Relaxed crystal structures

CaLaMnNbO6 (P21), relaxed in r2SCAN+U:
{"group": "P2_1", "cell": {"a": 5.582, "b": 5.75, "c": 7.992, "beta": 90.19}, "sites": [["Ca", "2a", 0.7367, 0.055, 0.0043], ["La", "2a", 0.7618, 0.9547, 0.4997], ["Mn", "2a", 0.2514, 0.0023, 0.7573], ["Nb", "2a", 0.2494, 0.0032, 0.2364], ["O", "2a", 0.8593, 0.4567, 0.9897], ["O", "2a", 0.6565, 0.5319, 0.5116], ["O", "2a", 0.4624, 0.3153, 0.7981], ["O", "2a", 0.0367, 0.6988, 0.7002], ["O", "2a", 0.4295, 0.2927, 0.1937], ["O", "2a", 0.0527, 0.7241, 0.3078]]}
